Relaxed structures from a DFT study of W on Ga's site in Ga2O3 (C2/m)

They can include metastable forms and reference structures, such as a clean host or a free molecule. Learned potentials proposed many of the starting structures, and made any amorphous part.

A periodic cell (Ga67O102W, charge +3), relaxed in HSE06:
170
Lattice="-3.3664 -4.563 -11.2802 -1.3865 -12.168 5.6401 -10.8923 6.084 -5.6401" pbc="T T T"
Ga -13.569 1.517 -15.26
O -13.101 -4.563 -13.476
O -13.118 -1.518 -13.485
O -13.088 1.529 -13.491
Ga -10.192 -3.044 -12.929
Ga -10.183 -0.011 -12.94
O -9.212 -4.571 -12.625
O -9.193 -1.524 -12.643
Ga -13.459 -6.071 -12.317
Ga -13.416 -3.042 -12.326
Ga -13.408 0.009 -12.333
O -11.549 -6.083 -11.621
O -5.415 -4.577 -11.647
O -11.538 -3.043 -11.633
O -11.525 0.011 -11.65
O -7.454 -6.102 -10.957
O -13.624 -7.602 -10.903
O -13.599 -4.57 -10.909
O -7.461 -3.057 -10.922
O -13.585 -1.518 -10.922
Ga -5.561 -6.094 -10.266
Ga -11.719 -10.653 -10.242
Ga -11.753 -7.6 -10.249
Ga -11.72 -4.552 -10.233
Ga -5.587 -3.077 -10.224
Ga -11.702 -1.523 -10.227
Ga -11.712 1.517 -10.23
O -9.82 -7.605 -9.901
O -3.663 -6.091 -9.904
O -9.795 -4.549 -9.868
O -9.788 -1.519 -9.901
O -9.777 1.532 -9.943
Ga -8.847 -9.134 -9.794
Ga -8.847 -6.075 -9.787
Ga -8.79 -3.027 -9.617
Ga -8.825 0.004 -9.593
O -12.031 -12.157 -9.07
O -12.021 -9.119 -9.07
O -5.938 -7.613 -9.1
O -12.029 -6.09 -9.064
O -5.959 -4.603 -9.073
O -12.039 -3.046 -9.065
O -5.938 -1.562 -9.054
O -12.027 0.001 -9.076
O -12.032 3.039 -9.08
O -8.335 -12.198 -7.85
O -8.419 -8.999 -7.896
O -8.422 -6.206 -7.889
O -8.343 -3.017 -7.832
O -8.333 0.027 -7.836
Ga -5.322 -7.605 -7.392
Ga -5.463 -13.683 -7.297
Ga -5.466 -10.64 -7.315
Ga -11.647 -9.172 -7.303
Ga -11.652 -6.038 -7.297
Ga -5.471 -4.576 -7.309
Ga -11.585 -3.028 -7.293
Ga -5.47 -1.54 -7.279
Ga -11.579 0.008 -7.298
Ga -11.579 3.048 -7.303
O -4.491 -12.153 -6.997
O -10.554 -10.63 -7.022
O -4.454 -9.14 -6.995
O -10.569 -7.604 -6.992
O -4.45 -6.071 -6.999
O -10.57 -4.575 -7.013
O -4.49 -3.065 -6.997
O -10.59 -1.516 -6.999
O -10.587 1.53 -7.017
O -10.591 4.572 -7.024
Ga -8.674 -13.752 -6.698
W -8.663 -7.608 -6.733
Ga -2.566 -3.046 -6.694
Ga -8.687 -1.463 -6.677
Ga -8.684 1.544 -6.67
Ga -8.705 -10.813 -6.627
Ga -8.72 -4.405 -6.61
O -6.834 -7.597 -6.158
O -6.81 -13.683 -5.994
O -6.869 -10.55 -6.039
O -12.934 -9.118 -6.005
O -12.943 -6.094 -6.003
O -6.868 -4.649 -6.03
O -6.815 -1.536 -5.983
O -6.802 1.528 -5.989
O -8.885 -8.999 -5.302
O -8.89 -6.185 -5.307
O -2.697 -4.56 -5.288
O -2.722 -1.53 -5.285
O -8.851 0.012 -5.266
O -8.84 3.057 -5.278
O -8.847 -12.174 -5.245
O -8.861 -3.033 -5.234
Ga -13.134 -7.601 -4.582
Ga -6.971 -2.989 -4.552
Ga -6.97 0.025 -4.572
Ga -6.95 3.047 -4.585
Ga -6.971 -12.234 -4.543
Ga -6.909 -9.196 -4.521
Ga -6.912 -6.023 -4.53
O -5.069 -15.225 -4.265
O -5.072 -12.168 -4.275
O -5.032 -9.135 -4.298
O -11.201 -7.595 -4.305
O -5.034 -6.091 -4.3
O -11.18 -4.553 -4.295
O -5.067 -3.058 -4.278
O -11.2 -1.504 -4.258
O -5.059 -0.004 -4.275
O -11.186 1.528 -4.262
Ga -4.089 -13.699 -3.979
Ga -4.049 -10.665 -3.982
Ga -4.034 -7.613 -3.997
Ga -4.043 -4.562 -4.007
Ga -4.078 -1.528 -4.003
Ga -10.197 0.008 -3.969
Ga -10.182 3.043 -3.987
Ga -10.25 -9.107 -3.937
Ga -10.254 -6.078 -3.939
Ga -10.23 -3.022 -3.943
O -7.258 -7.606 -3.499
O -7.324 -10.674 -3.43
O -7.327 -4.543 -3.434
O -7.315 -1.497 -3.414
O -7.297 1.538 -3.419
O -3.613 -13.696 -2.209
O -3.596 -10.663 -2.211
O -9.71 -9.106 -2.205
O -3.599 -7.619 -2.222
O -9.719 -6.075 -2.203
O -3.593 -4.579 -2.236
O -9.747 -3.033 -2.182
O -3.593 -1.534 -2.237
O -3.583 1.496 -2.224
Ga -6.841 -7.606 -1.673
Ga -6.854 -4.554 -1.654
Ga -6.85 -10.659 -1.639
Ga -6.849 -1.516 -1.648
O -5.869 -12.183 -1.379
O -5.858 -9.131 -1.414
O -5.86 -6.079 -1.396
O -11.996 -4.556 -1.375
O -5.855 -3.042 -1.363
Ga -3.957 -12.176 -1.052
Ga -3.935 -9.138 -1.06
Ga -3.926 -6.101 -1.085
Ga -3.917 -3.055 -1.107
Ga -3.924 -0.019 -1.082
Ga -10.072 -7.593 -1.029
Ga -10.091 -4.556 -1.032
O -2.04 -9.136 -0.369
O -8.176 -7.592 -0.37
O -2.043 -6.083 -0.372
O -2.042 -3.048 -0.381
O -8.186 -4.558 -0.349
O -4.102 -10.654 0.348
O -4.097 -7.606 0.342
O -4.09 -4.564 0.315
O -10.238 -6.076 0.367
Ga -2.216 -7.597 1.043
Ga -2.192 -4.571 1.011
Ga -2.224 -10.634 1.051
O -6.423 -9.131 1.361
O -6.425 -6.099 1.392
Ga -5.446 -10.659 1.643
Ga -5.424 -7.626 1.645
O -2.537 -12.159 2.202
O -2.55 -9.116 2.204
O -2.588 -6.062 2.2
Ga -2.087 -12.164 3.98

A periodic cell (Ga67O102W, charge +2, net moment 1 μB), relaxed in HSE06:
170
Lattice="-3.3664 -4.563 -11.2802 -1.3865 -12.168 5.6401 -10.8923 6.084 -5.6401" pbc="T T T"
Ga -13.563 1.518 -15.258
O -13.102 -4.564 -13.479
O -13.115 -1.519 -13.485
O -13.09 1.528 -13.486
Ga -10.197 -3.048 -12.937
Ga -10.2 -0.018 -12.944
O -9.204 -1.528 -12.65
O -9.212 -4.569 -12.641
Ga -13.447 -6.079 -12.322
Ga -13.421 -3.044 -12.326
Ga -13.418 0.006 -12.329
O -11.544 -6.087 -11.63
O -5.41 -4.572 -11.644
O -11.542 -3.043 -11.64
O -11.539 0.003 -11.646
O -13.609 -7.605 -10.908
O -7.455 -6.092 -10.941
O -13.596 -4.569 -10.911
O -7.46 -3.051 -10.921
O -13.595 -1.52 -10.92
Ga -5.563 -6.087 -10.257
Ga -11.711 -10.653 -10.242
Ga -11.723 -7.602 -10.249
Ga -11.711 -4.554 -10.237
Ga -5.578 -3.063 -10.228
Ga -11.707 -1.521 -10.23
Ga -11.713 1.516 -10.226
O -9.798 -7.605 -9.876
O -3.659 -6.088 -9.904
O -9.795 -4.552 -9.893
O -9.794 -1.518 -9.908
O -9.789 1.523 -9.926
Ga -8.817 -9.139 -9.708
Ga -8.818 -6.072 -9.708
Ga -8.799 -3.03 -9.624
Ga -8.813 0 -9.61
O -12.041 -12.166 -9.079
O -12.027 -9.117 -9.074
O -5.937 -7.61 -9.093
O -12.031 -6.092 -9.071
O -5.937 -4.588 -9.071
O -12.047 -3.043 -9.073
O -5.924 -1.544 -9.068
O -12.042 0.001 -9.074
O -12.032 3.043 -9.077
O -8.344 -12.19 -7.851
O -8.416 -9.12 -7.861
O -8.418 -6.088 -7.859
O -8.346 -3.02 -7.843
O -8.342 0.016 -7.842
Ga -5.351 -7.606 -7.373
Ga -5.454 -13.688 -7.298
Ga -5.454 -10.649 -7.305
Ga -11.648 -9.177 -7.306
Ga -11.65 -6.034 -7.303
Ga -5.459 -4.566 -7.302
Ga -11.598 -3.023 -7.298
Ga -5.464 -1.53 -7.293
Ga -11.585 0.008 -7.298
Ga -11.582 3.047 -7.299
O -4.473 -12.164 -7.003
O -10.596 -10.649 -7.019
O -4.456 -9.136 -6.997
O -10.579 -7.605 -6.983
O -4.454 -6.075 -7
O -10.603 -4.56 -7.013
O -4.477 -3.051 -7.003
O -10.598 -1.514 -7.006
O -10.593 1.528 -7.013
O -10.592 4.569 -7.021
Ga -8.68 -13.726 -6.693
Ga -8.702 -10.748 -6.659
W -8.684 -7.604 -6.695
Ga -8.71 -4.463 -6.655
Ga -2.562 -3.041 -6.687
Ga -8.69 -1.485 -6.683
Ga -8.685 1.532 -6.678
O -6.838 -7.602 -6.135
O -6.801 -13.689 -6
O -6.818 -10.609 -6.008
O -12.935 -9.116 -6
O -12.939 -6.095 -5.999
O -6.822 -4.601 -6.005
O -6.806 -1.527 -5.995
O -6.801 1.523 -5.994
O -8.848 -12.175 -5.269
O -8.871 -9.124 -5.303
O -8.875 -6.084 -5.301
O -2.702 -4.559 -5.282
O -8.857 -3.034 -5.262
O -2.715 -1.525 -5.278
O -8.852 0.007 -5.272
O -8.843 3.05 -5.28
Ga -6.96 -12.21 -4.577
Ga -13.115 -7.602 -4.582
Ga -6.964 -3.006 -4.58
Ga -6.966 0.013 -4.581
Ga -6.953 3.041 -4.591
Ga -6.925 -9.203 -4.533
Ga -6.927 -6.016 -4.537
O -5.055 -15.219 -4.265
O -5.055 -12.17 -4.269
O -5.038 -9.133 -4.287
O -11.174 -7.599 -4.304
O -5.04 -6.089 -4.291
O -11.184 -4.552 -4.282
O -5.056 -3.051 -4.272
O -11.193 -1.51 -4.263
O -5.053 -0.003 -4.272
O -11.186 1.527 -4.261
Ga -4.069 -13.697 -3.978
Ga -4.047 -10.66 -3.98
Ga -10.226 -9.125 -3.95
Ga -4.042 -7.611 -3.989
Ga -4.047 -4.562 -3.995
Ga -10.21 -3.026 -3.962
Ga -4.068 -1.524 -3.992
Ga -10.197 0.006 -3.974
Ga -10.183 3.042 -3.987
Ga -10.231 -6.071 -3.948
O -7.277 -7.607 -3.501
O -7.317 -10.679 -3.422
O -7.318 -4.538 -3.424
O -7.306 -1.509 -3.425
O -7.3 1.529 -3.427
O -3.6 -13.693 -2.205
O -3.592 -10.658 -2.206
O -9.715 -9.115 -2.205
O -3.599 -7.614 -2.216
O -9.719 -6.077 -2.201
O -3.596 -4.573 -2.222
O -9.739 -3.038 -2.194
O -3.592 -1.528 -2.223
O -3.586 1.505 -2.216
Ga -6.846 -7.607 -1.683
Ga -6.841 -1.519 -1.656
Ga -6.844 -10.659 -1.639
Ga -6.842 -4.554 -1.647
O -5.859 -12.179 -1.372
O -5.857 -9.128 -1.409
O -5.858 -6.086 -1.402
O -11.989 -4.56 -1.373
O -5.85 -3.04 -1.356
Ga -3.937 -9.132 -1.053
Ga -3.932 -6.096 -1.069
Ga -3.923 -3.048 -1.081
Ga -3.928 -0.01 -1.067
Ga -3.951 -12.174 -1.046
Ga -10.071 -7.598 -1.034
Ga -10.082 -4.556 -1.036
O -2.047 -9.129 -0.364
O -8.178 -7.599 -0.376
O -2.044 -6.082 -0.368
O -8.18 -4.558 -0.35
O -2.041 -3.045 -0.373
O -4.099 -7.605 0.349
O -4.093 -4.567 0.334
O -4.1 -10.652 0.356
O -10.233 -6.079 0.367
Ga -2.213 -7.599 1.046
Ga -2.197 -4.571 1.021
Ga -2.218 -10.634 1.053
O -6.426 -9.133 1.358
O -6.426 -6.095 1.371
Ga -5.435 -7.621 1.649
Ga -5.445 -10.656 1.652
O -2.53 -12.163 2.203
O -2.549 -9.118 2.206
O -2.569 -6.07 2.206
Ga -2.084 -12.165 3.983

A periodic cell (Ga67O102W, charge +1, net moment 2 μB), relaxed in HSE06:
170
Lattice="-3.3664 -4.563 -11.2802 -1.3865 -12.168 5.6401 -10.8923 6.084 -5.6401" pbc="T T T"
Ga -13.563 1.517 -15.257
O -13.1 -4.565 -13.487
O -13.11 -1.519 -13.485
O -13.095 1.526 -13.484
Ga -10.202 -3.047 -12.94
Ga -10.203 -0.009 -12.939
O -9.213 -4.568 -12.654
O -9.212 -1.527 -12.649
Ga -13.439 -6.085 -12.331
Ga -13.431 -3.044 -12.331
Ga -13.429 0.004 -12.327
O -11.547 -6.089 -11.647
O -5.41 -4.568 -11.644
O -11.549 -3.039 -11.648
O -11.547 0.002 -11.644
O -13.604 -7.609 -10.918
O -7.462 -6.086 -10.928
O -13.601 -4.563 -10.924
O -7.461 -3.048 -10.92
O -13.6 -1.517 -10.921
Ga -11.715 -10.651 -10.236
Ga -11.717 -7.6 -10.246
Ga -5.572 -6.086 -10.239
Ga -11.717 -4.548 -10.249
Ga -5.57 -3.052 -10.232
Ga -11.715 -1.515 -10.234
Ga -11.718 1.52 -10.226
O -9.797 -7.599 -9.883
O -3.66 -6.088 -9.906
O -9.807 -4.543 -9.924
O -9.803 -1.515 -9.912
O -9.801 1.515 -9.912
Ga -8.818 -9.131 -9.676
Ga -8.819 -6.059 -9.661
Ga -8.81 -3.03 -9.63
Ga -8.814 -0.002 -9.611
O -12.045 -12.168 -9.074
O -12.044 -9.122 -9.08
O -5.926 -7.609 -9.073
O -12.063 -6.073 -9.097
O -5.915 -4.571 -9.074
O -12.059 -3.034 -9.079
O -5.909 -1.532 -9.073
O -12.056 0.003 -9.072
O -12.039 3.045 -9.072
O -8.376 -6.012 -7.875
O -8.347 -3.008 -7.855
O -8.354 -12.192 -7.845
O -8.395 -9.151 -7.849
O -8.345 0.014 -7.843
Ga -5.45 -13.692 -7.299
Ga -5.446 -10.654 -7.3
Ga -11.643 -9.151 -7.303
Ga -5.393 -7.603 -7.325
Ga -11.649 -6.034 -7.326
Ga -5.459 -4.564 -7.3
Ga -11.603 -3.02 -7.304
Ga -5.458 -1.524 -7.298
Ga -11.593 0.01 -7.298
Ga -11.589 3.047 -7.295
O -4.461 -12.172 -7.011
O -10.607 -10.642 -7.012
O -4.456 -9.135 -7.006
O -10.655 -7.584 -7.034
O -4.455 -6.073 -7.005
O -10.617 -4.548 -7.018
O -4.472 -3.046 -7.005
O -10.604 -1.51 -7.011
O -10.6 1.527 -7.009
O -10.596 4.566 -7.016
Ga -8.684 -13.721 -6.687
W -8.703 -7.63 -6.666
Ga -8.701 -4.494 -6.699
Ga -2.561 -3.042 -6.683
Ga -8.691 -1.495 -6.686
Ga -8.687 1.528 -6.677
Ga -8.7 -10.735 -6.649
O -6.795 -13.694 -6.002
O -6.799 -10.65 -6.006
O -12.945 -9.125 -5.994
O -6.778 -7.627 -6.028
O -12.943 -6.083 -6.001
O -6.807 -4.581 -5.998
O -6.801 -1.523 -6.001
O -6.797 1.522 -5.997
O -8.85 -12.187 -5.266
O -8.845 -9.193 -5.256
O -8.866 -6.079 -5.291
O -2.709 -4.559 -5.276
O -8.854 -3.039 -5.28
O -2.713 -1.522 -5.274
O -8.852 0.004 -5.275
O -8.847 3.046 -5.275
Ga -6.946 -12.191 -4.586
Ga -6.924 -9.169 -4.556
Ga -13.104 -7.605 -4.589
Ga -6.926 -6.049 -4.557
Ga -6.961 -3.027 -4.594
Ga -6.961 0.005 -4.588
Ga -6.956 3.041 -4.59
O -5.044 -15.215 -4.268
O -5.037 -12.173 -4.269
O -5.028 -9.134 -4.267
O -11.166 -7.611 -4.298
O -5.033 -6.087 -4.272
O -11.182 -4.561 -4.278
O -5.05 -3.047 -4.267
O -11.188 -1.517 -4.269
O -5.049 -0.003 -4.27
O -11.185 1.523 -4.265
Ga -4.054 -13.697 -3.978
Ga -4.039 -10.658 -3.977
Ga -10.212 -9.14 -3.954
Ga -4.04 -7.61 -3.979
Ga -10.217 -6.079 -3.956
Ga -4.048 -4.56 -3.982
Ga -10.201 -3.036 -3.978
Ga -4.063 -1.523 -3.984
Ga -10.197 0.001 -3.979
Ga -10.191 3.042 -3.982
O -7.287 -7.602 -3.46
O -7.288 -10.669 -3.424
O -7.307 -4.553 -3.43
O -7.302 -1.519 -3.436
O -7.299 1.523 -3.432
O -3.594 -13.693 -2.202
O -3.59 -10.654 -2.201
O -9.726 -9.121 -2.197
O -3.596 -7.609 -2.204
O -9.727 -6.083 -2.2
O -3.595 -4.566 -2.208
O -9.735 -3.044 -2.206
O -3.593 -1.527 -2.213
O -3.59 1.507 -2.211
Ga -6.842 -7.605 -1.666
Ga -6.84 -4.559 -1.654
Ga -6.839 -1.522 -1.664
Ga -6.837 -10.654 -1.644
O -5.852 -12.175 -1.366
O -5.853 -9.125 -1.384
O -5.853 -6.083 -1.381
O -11.987 -4.565 -1.373
O -5.85 -3.042 -1.361
Ga -3.933 -6.09 -1.054
Ga -3.929 -3.043 -1.06
Ga -3.932 -0.01 -1.055
Ga -3.944 -12.173 -1.041
Ga -3.937 -9.129 -1.046
Ga -10.073 -7.602 -1.034
Ga -10.077 -4.559 -1.041
O -2.048 -9.122 -0.362
O -8.18 -7.602 -0.365
O -2.046 -6.08 -0.362
O -8.18 -4.562 -0.357
O -2.044 -3.042 -0.362
O -4.1 -10.648 0.363
O -4.1 -7.603 0.362
O -10.236 -6.085 0.366
O -4.094 -4.563 0.353
Ga -2.211 -10.641 1.048
Ga -2.21 -7.603 1.048
Ga -2.201 -4.566 1.04
O -6.43 -9.131 1.367
O -6.43 -6.09 1.376
Ga -5.445 -10.653 1.657
Ga -5.441 -7.614 1.657
O -2.527 -12.168 2.203
O -2.544 -9.124 2.206
O -2.556 -6.078 2.209
Ga -2.085 -12.168 3.983

A periodic cell (Ga67O102W, charge +3), relaxed in DD-r2SCAN (26.5% exact exchange):
170
Lattice="-3.3153 -4.5262 -11.2031 -1.3831 -12.0698 5.6015 -10.7797 6.0349 -5.6015" pbc="T T T"
Ga -13.407 1.506 -15.153
O -12.943 -4.526 -13.383
O -12.96 -1.505 -13.391
O -12.929 1.519 -13.397
Ga -10.068 -0.011 -12.851
Ga -10.076 -3.02 -12.841
O -9.081 -1.511 -12.559
O -9.099 -4.534 -12.542
Ga -13.305 -6.023 -12.232
Ga -13.263 -3.018 -12.24
Ga -13.256 0.011 -12.246
O -5.338 -4.54 -11.561
O -11.391 0.012 -11.564
O -11.413 -6.035 -11.538
O -11.403 -3.018 -11.549
O -7.365 -6.052 -10.884
O -7.372 -3.032 -10.851
O -13.476 -7.541 -10.832
O -13.45 -4.532 -10.838
O -13.437 -1.505 -10.85
Ga -11.59 -10.568 -10.172
Ga -11.621 -7.538 -10.18
Ga -5.491 -6.045 -10.192
Ga -11.59 -4.514 -10.164
Ga -5.515 -3.05 -10.155
Ga -11.573 -1.509 -10.157
Ga -11.583 1.506 -10.157
O -9.668 1.52 -9.871
O -9.708 -7.543 -9.822
O -3.611 -6.04 -9.83
O -9.686 -4.51 -9.798
O -9.679 -1.505 -9.831
Ga -8.741 -9.063 -9.722
Ga -8.741 -6.023 -9.718
Ga -8.684 -3 -9.553
Ga -8.716 0.004 -9.527
O -11.909 -12.06 -9.006
O -11.899 -9.044 -9.01
O -5.876 -7.551 -9.029
O -11.906 -6.04 -9.004
O -5.894 -4.565 -9.008
O -11.916 -3.021 -9.002
O -5.871 -1.547 -8.993
O -11.905 0.001 -9.011
O -11.908 3.016 -9.014
O -8.235 -12.098 -7.797
O -8.316 -8.939 -7.839
O -8.318 -6.143 -7.834
O -8.242 -2.991 -7.781
O -8.231 0.027 -7.782
Ga -5.402 -10.556 -7.261
Ga -11.536 -9.1 -7.255
Ga -5.259 -7.543 -7.333
Ga -5.407 -4.536 -7.257
Ga -5.4 -13.574 -7.247
Ga -11.541 -5.985 -7.25
Ga -11.467 -3.003 -7.243
Ga -5.409 -1.524 -7.232
Ga -11.461 0.008 -7.246
Ga -11.46 3.023 -7.25
O -4.429 -12.057 -6.951
O -10.443 -10.542 -6.976
O -4.39 -6.019 -6.951
O -10.458 -4.54 -6.967
O -4.43 -3.037 -6.951
O -10.474 -1.504 -6.954
O -10.471 1.517 -6.97
O -10.474 4.534 -6.977
O -4.394 -9.068 -6.948
O -10.461 -7.542 -6.948
Ga -8.577 -13.639 -6.65
W -8.572 -7.544 -6.691
Ga -8.608 -10.721 -6.585
Ga -8.623 -4.371 -6.571
Ga -2.528 -3.019 -6.645
Ga -8.59 -1.451 -6.63
Ga -8.586 1.531 -6.623
O -6.751 -7.536 -6.102
O -6.786 -10.47 -5.992
O -12.798 -9.042 -5.957
O -12.807 -6.044 -5.955
O -6.787 -4.608 -5.985
O -6.729 -13.573 -5.949
O -6.735 -1.523 -5.94
O -6.722 1.516 -5.944
O -8.79 -8.934 -5.268
O -8.795 -6.134 -5.271
O -2.662 -4.522 -5.253
O -2.689 -1.516 -5.251
O -8.756 -12.075 -5.215
O -8.769 -3.008 -5.205
O -8.76 0.012 -5.233
O -8.748 3.032 -5.244
Ga -6.876 3.022 -4.553
Ga -6.896 -12.131 -4.516
Ga -6.836 -9.119 -4.491
Ga -13 -7.54 -4.549
Ga -6.839 -5.977 -4.499
Ga -6.897 -2.968 -4.525
Ga -6.896 0.023 -4.542
O -4.976 -9.06 -4.264
O -11.084 -7.533 -4.273
O -4.978 -6.043 -4.267
O -11.066 -4.516 -4.262
O -5.013 -15.101 -4.231
O -5.015 -12.067 -4.242
O -5.012 -3.035 -4.245
O -11.087 -1.49 -4.225
O -5.004 -0.005 -4.242
O -11.075 1.517 -4.227
Ga -4.036 -13.587 -3.95
Ga -3.995 -10.578 -3.952
Ga -3.98 -7.552 -3.966
Ga -3.99 -4.527 -3.977
Ga -4.027 -1.517 -3.974
Ga -10.072 3.019 -3.958
Ga -10.137 -9.034 -3.908
Ga -10.142 -6.028 -3.909
Ga -10.117 -2.996 -3.916
Ga -10.087 0.01 -3.94
O -7.19 -7.544 -3.471
O -7.255 -10.586 -3.407
O -7.258 -4.508 -3.412
O -7.245 -1.487 -3.392
O -7.228 1.524 -3.395
O -3.562 -13.583 -2.193
O -3.546 -10.577 -2.194
O -9.603 -9.032 -2.189
O -3.55 -7.558 -2.205
O -9.611 -6.026 -2.186
O -3.544 -4.541 -2.218
O -9.638 -3.009 -2.168
O -3.545 -1.521 -2.22
O -3.535 1.485 -2.208
Ga -6.777 -7.545 -1.661
Ga -6.786 -10.572 -1.629
Ga -6.789 -4.517 -1.644
Ga -6.784 -1.504 -1.64
O -5.806 -12.083 -1.372
O -5.795 -9.057 -1.405
O -5.797 -6.029 -1.388
O -11.874 -4.52 -1.368
O -5.793 -3.017 -1.353
Ga -3.892 -9.064 -1.05
Ga -3.884 -6.052 -1.075
Ga -3.874 -3.029 -1.096
Ga -3.881 -0.018 -1.073
Ga -3.916 -12.077 -1.041
Ga -9.971 -7.532 -1.02
Ga -9.989 -4.519 -1.024
O -2.016 -9.062 -0.36
O -8.093 -7.532 -0.362
O -2.019 -6.034 -0.363
O -2.017 -3.022 -0.37
O -8.101 -4.521 -0.342
O -4.065 -10.567 0.344
O -4.059 -7.545 0.337
O -4.051 -4.526 0.313
O -10.142 -6.027 0.362
Ga -2.204 -10.547 1.045
Ga -2.196 -7.535 1.037
Ga -2.174 -4.533 1.008
O -6.366 -9.059 1.355
O -6.368 -6.052 1.385
Ga -5.391 -10.574 1.634
Ga -5.369 -7.567 1.635
O -2.521 -12.061 2.189
O -2.535 -9.042 2.191
O -2.574 -6.013 2.189
Ga -2.077 -12.066 3.955

A periodic cell (Ga67O102W, charge +2, net moment 1 μB), relaxed in DD-r2SCAN (26.5% exact exchange):
170
Lattice="-3.3153 -4.5262 -11.2031 -1.3831 -12.0698 5.6015 -10.7797 6.0349 -5.6015" pbc="T T T"
Ga -13.403 1.507 -15.152
O -12.945 -4.526 -13.387
O -12.959 -1.505 -13.391
O -12.933 1.518 -13.392
Ga -10.085 -0.018 -12.854
Ga -10.083 -3.023 -12.848
O -9.1 -4.532 -12.557
O -9.093 -1.516 -12.566
Ga -13.296 -6.03 -12.236
Ga -13.271 -3.018 -12.24
Ga -13.268 0.008 -12.242
O -5.335 -4.534 -11.559
O -11.41 -3.017 -11.556
O -11.407 0.004 -11.561
O -11.411 -6.037 -11.547
O -7.367 -6.042 -10.868
O -13.463 -7.542 -10.837
O -13.451 -4.531 -10.84
O -7.372 -3.026 -10.849
O -13.449 -1.507 -10.848
Ga -11.584 -10.568 -10.172
Ga -11.594 -7.54 -10.18
Ga -5.495 -6.037 -10.183
Ga -11.584 -4.516 -10.168
Ga -5.509 -3.036 -10.158
Ga -11.58 -1.507 -10.159
Ga -11.586 1.505 -10.155
O -9.681 1.511 -9.854
O -9.689 -7.543 -9.8
O -3.61 -6.038 -9.83
O -9.688 -4.513 -9.824
O -9.686 -1.504 -9.837
Ga -8.713 -9.067 -9.64
Ga -8.713 -6.02 -9.641
Ga -8.695 -3.003 -9.558
Ga -8.707 0.001 -9.543
O -11.92 -12.067 -9.014
O -11.907 -9.043 -9.013
O -5.876 -7.547 -9.024
O -11.91 -6.042 -9.01
O -5.873 -4.549 -9.007
O -11.926 -3.017 -9.01
O -5.86 -1.53 -9.005
O -11.921 0.002 -9.01
O -11.909 3.019 -9.012
O -8.245 -12.093 -7.798
O -8.31 -9.055 -7.809
O -8.313 -6.029 -7.808
O -8.246 -2.993 -7.79
O -8.241 0.018 -7.788
Ga -5.393 -10.564 -7.253
Ga -11.537 -9.105 -7.258
Ga -5.292 -7.543 -7.315
Ga -11.539 -5.982 -7.255
Ga -5.399 -4.526 -7.251
Ga -5.394 -13.577 -7.248
Ga -11.48 -2.998 -7.248
Ga -5.405 -1.515 -7.244
Ga -11.468 0.009 -7.247
Ga -11.465 3.023 -7.247
O -4.414 -12.066 -6.957
O -10.483 -10.561 -6.973
O -4.397 -6.023 -6.953
O -10.49 -4.523 -6.968
O -4.419 -3.023 -6.958
O -10.484 -1.501 -6.96
O -10.479 1.516 -6.966
O -10.477 4.533 -6.974
O -4.399 -9.062 -6.95
O -10.476 -7.543 -6.94
W -8.596 -7.542 -6.653
Ga -8.584 -13.615 -6.646
Ga -8.606 -10.662 -6.615
Ga -8.614 -4.424 -6.611
Ga -2.525 -3.014 -6.638
Ga -8.595 -1.472 -6.636
Ga -8.59 1.52 -6.63
O -6.756 -7.54 -6.077
O -6.722 -13.578 -5.955
O -6.741 -10.526 -5.963
O -12.801 -9.041 -5.952
O -12.806 -6.044 -5.952
O -6.745 -4.561 -5.961
O -6.729 -1.513 -5.95
O -6.723 1.512 -5.948
O -8.778 -9.055 -5.266
O -8.783 -6.028 -5.265
O -8.758 -12.077 -5.236
O -2.669 -4.521 -5.247
O -8.767 -3.008 -5.23
O -2.683 -1.512 -5.244
O -8.762 0.008 -5.238
O -8.753 3.027 -5.246
Ga -6.894 0.013 -4.55
Ga -6.881 3.017 -4.559
Ga -6.887 -12.109 -4.547
Ga -6.854 -9.124 -4.504
Ga -12.983 -7.54 -4.55
Ga -6.856 -5.97 -4.507
Ga -6.891 -2.983 -4.55
O -4.984 -9.058 -4.253
O -11.06 -7.537 -4.272
O -4.986 -6.04 -4.258
O -5.001 -15.095 -4.231
O -5 -12.07 -4.236
O -11.072 -4.513 -4.248
O -5.003 -3.027 -4.239
O -11.082 -1.496 -4.23
O -5 -0.003 -4.239
O -11.076 1.517 -4.227
Ga -3.996 -10.572 -3.951
Ga -3.99 -7.549 -3.959
Ga -3.997 -4.525 -3.965
Ga -4.018 -1.512 -3.962
Ga -10.075 3.019 -3.957
Ga -4.018 -13.584 -3.949
Ga -10.116 -9.052 -3.921
Ga -10.121 -6.019 -3.918
Ga -10.101 -3 -3.934
Ga -10.088 0.007 -3.945
O -7.212 -7.545 -3.473
O -7.249 -10.59 -3.399
O -7.25 -4.502 -3.401
O -7.239 -1.497 -3.402
O -7.234 1.517 -3.403
O -3.551 -13.58 -2.189
O -3.544 -10.571 -2.19
O -9.611 -9.04 -2.188
O -3.551 -7.552 -2.199
O -9.614 -6.028 -2.185
O -3.55 -4.535 -2.206
O -9.634 -3.013 -2.179
O -3.545 -1.516 -2.206
O -3.539 1.493 -2.2
Ga -6.784 -7.545 -1.67
Ga -6.782 -10.571 -1.629
Ga -6.778 -4.517 -1.637
Ga -6.778 -1.506 -1.646
O -5.799 -12.079 -1.365
O -5.796 -9.053 -1.4
O -5.797 -6.036 -1.394
O -11.87 -4.523 -1.365
O -5.79 -3.015 -1.348
Ga -3.891 -6.046 -1.059
Ga -3.882 -3.023 -1.071
Ga -3.886 -0.01 -1.058
Ga -3.911 -12.075 -1.035
Ga -3.896 -9.058 -1.044
Ga -9.972 -7.536 -1.025
Ga -9.981 -4.518 -1.027
O -2.024 -9.054 -0.357
O -8.096 -7.537 -0.367
O -2.021 -6.033 -0.359
O -2.018 -3.02 -0.363
O -8.098 -4.52 -0.344
O -4.063 -7.543 0.345
O -4.056 -4.529 0.33
O -4.065 -10.565 0.351
O -10.14 -6.029 0.362
Ga -2.2 -10.547 1.047
Ga -2.195 -7.537 1.04
Ga -2.18 -4.532 1.017
O -6.371 -9.06 1.353
O -6.371 -6.047 1.365
Ga -5.391 -10.57 1.643
Ga -5.382 -7.56 1.638
O -2.516 -12.064 2.19
O -2.537 -9.043 2.193
O -2.556 -6.02 2.194
Ga -2.075 -12.066 3.957
